Relaxed structures from a DFT study of these cases:
- Ag in place of one Rh atom 0.2 Å below the Al/Rh-terminated RhAl(110) surface
- Ag in place of one Rh atom 2.3 Å below the Al/Rh-terminated RhAl(110) surface
- Ag in place of one Rh atom 4.3 Å below the Al/Rh-terminated RhAl(110) surface

They can include metastable forms, forms that only their symmetry keeps from distorting, and reference structures, such as a clean host or a free molecule. Many lattices were held, and may come from another functional. Learned potentials proposed many of the starting structures, and made any amorphous part.

A slab (1 Ag, 36 Al and 35 Rh atoms), relaxed in rev-vdW-DF2 with the first 24 atoms held:
72
Lattice="8.9631 0 0 -2.9877 8.4505 0 0 0 24.1" pbc="T T F"
Rh 4.482 0 5.5
Al 1.992 0.704 5.5
Rh -0.498 1.408 5.5
Al 5.975 2.113 5.5
Rh 3.486 2.817 5.5
Al 0.996 3.521 5.5
Rh -1.494 4.225 5.5
Al 4.979 4.929 5.5
Rh 2.49 5.634 5.5
Al 0 6.338 5.5
Rh -2.49 7.042 5.5
Al 3.984 7.746 5.5
Al 0 0 7.613
Rh 6.473 0.704 7.613
Al 3.984 1.408 7.613
Rh 1.494 2.113 7.613
Al -0.996 2.817 7.613
Rh 5.477 3.521 7.613
Al 2.988 4.225 7.613
Rh 0.498 4.929 7.613
Al -1.992 5.634 7.613
Rh 4.482 6.338 7.613
Al 1.992 7.042 7.613
Rh -0.498 7.746 7.613
Rh 4.482 -0.001 9.721
Al 1.992 0.704 9.708
Rh -0.499 1.409 9.721
Al 5.975 2.113 9.711
Rh 3.483 2.817 9.717
Al 0.995 3.522 9.714
Rh -1.492 4.226 9.726
Al 4.979 4.929 9.711
Rh 2.488 5.633 9.726
Al 0 6.337 9.714
Rh -2.487 7.042 9.717
Al 3.984 7.746 9.711
Al 0.001 0 11.834
Rh 6.473 0.704 11.82
Al 3.983 1.408 11.834
Rh 1.496 2.109 11.815
Al -0.997 2.821 11.844
Rh 5.474 3.521 11.82
Al 2.986 4.229 11.844
Rh 0.498 4.929 11.831
Al -1.991 5.629 11.845
Rh 4.485 6.337 11.819
Al 1.993 7.038 11.844
Rh -0.5 7.75 11.815
Rh -0.493 1.41 13.899
Rh 3.485 2.817 13.901
Rh -1.455 4.238 13.927
Rh 2.451 5.62 13.927
Rh -2.489 7.041 13.901
Rh 1.489 8.448 13.899
Al 1.992 0.704 13.977
Al 5.978 2.115 13.958
Al 1.003 3.505 13.963
Al 4.98 4.929 13.971
Al -0.007 6.353 13.963
Al 3.982 7.743 13.958
Rh 6.474 0.704 15.952
Rh 1.489 2.145 15.974
Rh 5.521 3.516 15.956
Rh 4.439 6.343 15.956
Rh -0.493 7.714 15.974
Al 3.995 1.413 16.164
Al 7.942 2.723 16.177
Al 3.095 4.178 16.171
Al 6.865 5.681 16.171
Al 2.017 7.134 16.177
Al 5.965 8.445 16.164
Ag 0.498 4.929 16.281

A slab (1 Ag, 36 Al and 35 Rh atoms), relaxed in rev-vdW-DF2 with the first 24 atoms held:
72
Lattice="8.9631 0 0 -2.9877 8.4505 0 0 0 24.1" pbc="T T F"
Rh 4.482 0 5.5
Al 1.992 0.704 5.5
Rh -0.498 1.408 5.5
Al 5.975 2.113 5.5
Rh 3.486 2.817 5.5
Al 0.996 3.521 5.5
Rh -1.494 4.225 5.5
Al 4.979 4.929 5.5
Rh 2.49 5.634 5.5
Al 0 6.338 5.5
Rh -2.49 7.042 5.5
Al 3.984 7.746 5.5
Al 0 0 7.613
Rh 6.473 0.704 7.613
Al 3.984 1.408 7.613
Rh 1.494 2.113 7.613
Al -0.996 2.817 7.613
Rh 5.477 3.521 7.613
Al 2.988 4.225 7.613
Rh 0.498 4.929 7.613
Al -1.992 5.634 7.613
Rh 4.482 6.338 7.613
Al 1.992 7.042 7.613
Rh -0.498 7.746 7.613
Rh 4.479 0.008 9.713
Al 1.99 0.704 9.714
Rh -0.498 1.409 9.727
Al 5.977 2.113 9.714
Rh 3.489 2.809 9.713
Al 0.993 3.522 9.715
Rh 7.466 4.225 9.724
Al 4.981 4.932 9.715
Rh 2.49 5.634 9.726
Al -0.001 6.335 9.715
Rh -2.486 7.042 9.724
Al 3.987 7.746 9.715
Rh 6.472 0.704 11.828
Rh 1.496 2.113 11.828
Al -0.993 2.818 11.84
Rh 5.478 3.521 11.83
Al 3.001 4.189 11.792
Rh 0.522 4.938 11.847
Al -1.991 5.634 11.842
Rh 4.458 6.33 11.847
Al 1.979 7.079 11.792
Rh -0.497 7.747 11.83
Al 5.974 8.45 11.84
Al 3.984 1.409 11.86
Rh -0.497 1.409 13.906
Rh 3.475 2.843 13.904
Rh -1.477 4.219 13.901
Rh 6.458 7.049 13.901
Rh 1.506 8.424 13.904
Al 1.999 0.707 13.993
Al 5.969 2.111 13.993
Al 0.961 3.465 13.997
Al 5.054 4.911 13.996
Ag 2.49 5.634 13.979
Al -0.074 6.356 13.996
Al 4.02 7.803 13.997
Rh 6.467 0.701 15.989
Rh 1.501 2.116 15.989
Rh 5.475 3.524 15.984
Rh 0.522 4.939 15.974
Rh 4.459 6.329 15.974
Rh -0.494 7.744 15.984
Al 3.984 1.409 16.199
Al -0.996 2.824 16.183
Al -1.991 5.634 16.184
Al 5.977 8.443 16.184
Al 3.004 4.18 16.364
Al 1.977 7.087 16.364

A slab (1 Ag, 36 Al and 35 Rh atoms), relaxed in rev-vdW-DF2 with the first 24 atoms held:
72
Lattice="8.9631 0 0 -2.9877 8.4505 0 0 0 24.1" pbc="T T F"
Rh 4.482 0 5.5
Al 1.992 0.704 5.5
Rh -0.498 1.408 5.5
Al 5.975 2.113 5.5
Rh 3.486 2.817 5.5
Al 0.996 3.521 5.5
Rh -1.494 4.225 5.5
Al 4.979 4.929 5.5
Rh 2.49 5.634 5.5
Al 0 6.338 5.5
Rh -2.49 7.042 5.5
Al 3.984 7.746 5.5
Al 0 0 7.613
Rh 6.473 0.704 7.613
Al 3.984 1.408 7.613
Rh 1.494 2.113 7.613
Al -0.996 2.817 7.613
Rh 5.477 3.521 7.613
Al 2.988 4.225 7.613
Rh 0.498 4.929 7.613
Al -1.992 5.634 7.613
Rh 4.482 6.338 7.613
Al 1.992 7.042 7.613
Rh -0.498 7.746 7.613
Rh 4.479 0 9.732
Al 1.992 0.704 9.729
Rh -0.495 1.408 9.732
Al 5.977 2.114 9.714
Rh 3.488 2.817 9.733
Al 1.009 3.485 9.665
Rh -1.477 4.231 9.743
Al 4.979 4.929 9.713
Rh 2.473 5.627 9.743
Al -0.013 6.374 9.665
Rh 6.47 7.042 9.733
Al 3.981 7.745 9.714
Rh 6.473 0.704 11.834
Rh 1.488 2.136 11.834
Rh 5.497 3.516 11.833
Rh 4.462 6.342 11.833
Rh -0.492 7.722 11.834
Al 0.006 0.002 11.859
Al 3.977 1.406 11.86
Al 7.936 2.758 11.859
Al 3.061 4.204 11.859
Ag 0.498 4.929 11.857
Al 6.898 5.655 11.859
Al 2.023 7.101 11.859
Rh 4.476 0.001 13.92
Rh -0.492 1.407 13.92
Rh 3.483 2.813 13.919
Rh -1.478 4.231 13.9
Rh 2.474 5.628 13.9
Rh -2.488 7.045 13.919
Al 1.992 0.704 14.012
Al 5.977 2.116 14.004
Al 4.979 4.929 14.005
Al 3.981 7.743 14.003
Al 1.011 3.475 14.074
Al -0.016 6.383 14.074
Rh 6.473 0.704 15.986
Rh 1.502 2.095 16.03
Rh 5.474 3.522 15.991
Rh 0.498 4.929 16.001
Rh 4.484 6.337 15.991
Rh -0.506 7.763 16.03
Al 3.991 1.411 16.205
Al 7.966 2.815 16.201
Al 2.989 4.225 16.201
Al 6.97 5.634 16.201
Al 1.993 7.044 16.201
Al 5.968 8.448 16.205
